Relaxed structures: Fm-3m SrF2(111) on I4/mmm SrO2(001)

5 cells of SrF2(111) on 6 of SrO2(001), with [1-21] along [100]; the film is strained by +3.8% and −0.1% in the plane and −1.5% along its normal. The learned potential PET-MAD placed the film on the substrate, for up to three pairs of terminations. DFT then relaxed up to 6 Å on each side of the interface, with the rest of the substrate held and the rest of the film rigid, and the same atoms of each slab alone.

The interface (60 F, 72 O and 66 Sr atoms), relaxed in r2SCAN+rVV10:
198
Lattice="-7.0633 0 0 -3.5317 -10.595 0 0 0 51.2" pbc="T T F"
O -7.067 -7.07 6.606
O -3.535 -7.07 6.606
O -7.067 -3.539 6.606
O -3.535 -3.539 6.606
O -3.535 -0.007 6.606
O -0.004 -0.007 6.606
Sr -8.833 -8.836 7.404
Sr -5.301 -8.836 7.404
Sr -5.301 -5.304 7.404
Sr -1.77 -5.304 7.404
Sr -5.301 -1.772 7.404
Sr -1.77 -1.772 7.404
O -7.067 -7.07 8.114
O -3.535 -7.07 8.114
O -7.066 -3.538 8.114
O -3.535 -3.538 8.114
O -3.535 -0.007 8.114
O -0.003 -0.007 8.114
O -8.839 -8.824 9.957
O -5.307 -8.824 9.957
O -5.307 -5.292 9.957
O -1.775 -5.292 9.957
O -5.307 -1.76 9.957
O -1.775 -1.76 9.957
Sr -7.068 -7.063 10.708
Sr -3.536 -7.063 10.708
Sr -7.068 -3.531 10.708
Sr -3.536 -3.531 10.708
Sr -3.536 0 10.708
Sr -0.005 0 10.708
O -8.829 -8.829 11.449
O -5.298 -8.829 11.449
O -5.298 -5.298 11.449
O -1.766 -5.298 11.449
O -5.298 -1.766 11.449
O -1.766 -1.766 11.449
O -7.063 -7.063 13.271
O -3.532 -7.063 13.271
O -7.063 -3.532 13.271
O -3.532 -3.532 13.271
O -3.532 0 13.271
O 0 0 13.271
Sr -8.829 -8.829 14.02
Sr -5.298 -8.829 14.02
Sr -5.298 -5.298 14.02
Sr -1.766 -5.298 14.02
Sr -5.298 -1.766 14.02
Sr -1.766 -1.766 14.02
O -7.063 -7.063 14.769
O -3.532 -7.063 14.769
O -7.063 -3.532 14.769
O -3.532 -3.532 14.769
O -3.532 0 14.769
O 0 0 14.769
O -8.829 -8.829 16.591
O -5.298 -8.829 16.591
O -5.298 -5.298 16.591
O -1.766 -5.298 16.591
O -5.298 -1.766 16.591
O -1.766 -1.766 16.591
Sr -7.063 -7.063 17.34
Sr -3.532 -7.063 17.34
Sr -7.063 -3.532 17.34
Sr -3.532 -3.532 17.34
Sr -3.532 0 17.34
Sr 0 0 17.34
O -8.829 -8.829 18.089
O -5.298 -8.829 18.089
O -5.298 -5.298 18.089
O -1.766 -5.298 18.089
O -5.298 -1.766 18.089
O -1.766 -1.766 18.089
O -7.063 -7.063 19.911
O -3.532 -7.063 19.911
O -7.063 -3.532 19.911
O -3.532 -3.532 19.911
O -3.532 0 19.911
O 0 0 19.911
Sr -8.845 -8.83 20.635
Sr -5.28 -8.83 20.661
Sr -5.287 -5.294 20.673
Sr -1.775 -5.288 20.659
Sr -5.306 -1.777 20.66
Sr -1.756 -1.77 20.673
O -7.079 -10.588 21.391
O -7.08 -7.074 21.391
O -3.514 -7.061 21.399
O -7.063 -3.549 21.402
O -3.531 -3.517 21.402
O -7.047 -0.005 21.399
O -5.263 -8.829 23.209
O -5.28 -5.337 23.24
O -1.751 -1.728 23.244
O -8.859 -8.831 23.26
O -1.786 -5.257 23.258
O -5.319 -1.809 23.259
Sr -7.068 -10.573 23.837
Sr -7.068 -7.085 23.833
Sr -3.527 -7.049 24.025
Sr -7.066 -3.591 24.032
Sr -3.534 -3.475 24.031
Sr -7.058 -0.018 24.026
O -5.335 -8.829 24.708
O -5.302 -5.353 24.738
O -1.77 -1.712 24.741
O -8.791 -8.831 24.752
O -1.778 -5.299 24.75
O -5.306 -1.768 24.752
F -3.365 -6.825 26.548
F -6.897 -0.262 26.55
F -6.932 -4.346 26.567
F -3.399 -2.744 26.567
F -6.839 -8.85 26.849
Sr -9.19 -8.843 27.354
Sr -5.659 -6.732 27.387
Sr -2.153 -4.658 27.365
Sr -5.684 -2.436 27.368
Sr -2.129 -0.368 27.386
F -8.036 -6.68 28.146
F -4.507 -0.415 28.149
F -4.476 -8.844 28.207
F -4.553 -4.663 28.187
F -1.02 -2.432 28.188
F -9.166 -8.845 29.829
F -5.661 -6.735 29.836
F -2.126 -4.612 29.831
F -5.657 -2.485 29.832
F -2.129 -0.361 29.836
Sr -4.485 -8.846 30.643
Sr -8.021 -6.729 30.637
Sr -4.494 -4.606 30.639
Sr -0.962 -2.49 30.639
Sr -4.489 -0.366 30.637
F -6.856 -8.846 31.437
F -3.324 -6.727 31.437
F -6.856 -4.608 31.437
F -3.324 -2.489 31.437
F -6.856 -0.37 31.437
F -4.478 -8.845 33.116
F -8.009 -6.726 33.116
F -4.478 -4.607 33.116
F -0.946 -2.488 33.116
F -4.478 -0.369 33.116
Sr -6.844 -8.845 33.918
Sr -3.312 -6.726 33.918
Sr -6.844 -4.607 33.918
Sr -3.312 -2.488 33.918
Sr -6.844 -0.369 33.918
F -9.21 -8.846 34.72
F -5.679 -6.727 34.72
F -2.147 -4.608 34.72
F -5.679 -2.489 34.72
F -2.147 -0.37 34.72
F -6.832 -8.845 36.399
F -3.3 -6.726 36.399
F -6.832 -4.607 36.399
F -3.3 -2.488 36.399
F -6.832 -0.369 36.399
Sr -9.198 -8.845 37.202
Sr -5.667 -6.726 37.202
Sr -2.135 -4.607 37.202
Sr -5.667 -2.488 37.202
Sr -2.135 -0.369 37.202
F -4.501 -8.846 38.004
F -8.033 -6.727 38.004
F -4.501 -4.608 38.004
F -0.97 -2.489 38.004
F -4.501 -0.37 38.004
F -9.186 -8.845 39.683
F -5.655 -6.726 39.683
F -2.123 -4.607 39.683
F -5.655 -2.488 39.683
F -2.123 -0.369 39.683
Sr -4.492 -8.845 40.487
Sr -8.024 -6.726 40.487
Sr -4.493 -4.607 40.487
Sr -0.961 -2.488 40.487
Sr -4.493 -0.369 40.487
F -6.855 -8.844 41.297
F -3.323 -6.725 41.297
F -6.855 -4.606 41.297
F -3.323 -2.487 41.297
F -6.855 -0.368 41.297
F -4.457 -8.844 42.946
F -7.989 -6.725 42.946
F -4.457 -4.606 42.946
F -0.925 -2.487 42.946
F -4.457 -0.368 42.946
Sr -6.825 -8.845 43.752
Sr -3.293 -6.726 43.752
Sr -6.825 -4.607 43.752
Sr -3.293 -2.488 43.752
Sr -6.825 -0.369 43.752
F -9.177 -8.841 44.527
F -5.645 -6.722 44.527
F -2.114 -4.604 44.527
F -5.645 -2.485 44.527
F -2.114 -0.365 44.527

The strained slab of Fm-3m SrF2(111) alone (60 F and 30 Sr atoms), relaxed in r2SCAN+rVV10:
90
Lattice="-7.0633 0 0 -3.5317 -10.595 0 0 0 32" pbc="T T F"
F -6.863 -8.852 7.032
F -3.332 -6.733 7.033
F -6.865 -4.613 7.03
F -3.335 -2.494 7.031
F -6.864 -0.376 7.033
Sr -9.219 -8.853 7.809
Sr -5.687 -6.733 7.808
Sr -2.156 -4.614 7.808
Sr -5.688 -2.497 7.808
Sr -2.157 -0.376 7.808
F -4.522 -8.851 8.615
F -8.052 -6.732 8.616
F -4.522 -4.612 8.615
F -0.992 -2.493 8.616
F -4.522 -0.376 8.615
F -9.191 -8.848 10.261
F -5.658 -6.73 10.261
F -2.128 -4.611 10.261
F -5.66 -2.493 10.261
F -2.127 -0.373 10.262
Sr -4.494 -8.847 11.075
Sr -8.024 -6.728 11.075
Sr -4.493 -4.609 11.075
Sr -0.962 -2.49 11.074
Sr -4.493 -0.37 11.074
F -6.859 -8.847 11.879
F -3.328 -6.728 11.879
F -6.859 -4.609 11.879
F -3.328 -2.49 11.879
F -6.859 -0.371 11.879
F -4.481 -8.846 13.558
F -8.013 -6.727 13.558
F -4.481 -4.608 13.558
F -0.949 -2.489 13.558
F -4.481 -0.37 13.558
Sr -6.847 -8.847 14.361
Sr -3.316 -6.728 14.361
Sr -6.847 -4.609 14.361
Sr -3.316 -2.49 14.361
Sr -6.847 -0.37 14.361
F -9.214 -8.847 15.163
F -5.682 -6.728 15.163
F -2.151 -4.609 15.163
F -5.682 -2.49 15.163
F -2.151 -0.371 15.163
F -6.836 -8.846 16.842
F -3.304 -6.727 16.842
F -6.835 -4.608 16.842
F -3.304 -2.489 16.842
F -6.836 -0.37 16.842
Sr -9.202 -8.847 17.644
Sr -5.67 -6.728 17.644
Sr -2.138 -4.609 17.644
Sr -5.67 -2.49 17.644
Sr -2.138 -0.37 17.644
F -4.505 -8.847 18.447
F -8.037 -6.728 18.447
F -4.505 -4.609 18.447
F -0.973 -2.49 18.447
F -4.505 -0.371 18.447
F -9.19 -8.846 20.125
F -5.658 -6.727 20.125
F -2.127 -4.608 20.125
F -5.658 -2.489 20.125
F -2.127 -0.37 20.125
Sr -4.496 -8.846 20.93
Sr -8.028 -6.727 20.93
Sr -4.496 -4.608 20.93
Sr -0.964 -2.489 20.93
Sr -4.496 -0.37 20.93
F -6.858 -8.846 21.739
F -3.326 -6.727 21.739
F -6.858 -4.608 21.739
F -3.327 -2.489 21.739
F -6.858 -0.37 21.739
F -4.461 -8.846 23.389
F -7.992 -6.727 23.389
F -4.461 -4.608 23.389
F -0.929 -2.489 23.389
F -4.461 -0.37 23.389
Sr -6.828 -8.847 24.194
Sr -3.297 -6.728 24.194
Sr -6.828 -4.609 24.194
Sr -3.297 -2.49 24.194
Sr -6.828 -0.371 24.194
F -9.18 -8.843 24.97
F -5.649 -6.724 24.97
F -2.117 -4.605 24.97
F -5.649 -2.486 24.97
F -2.117 -0.367 24.97
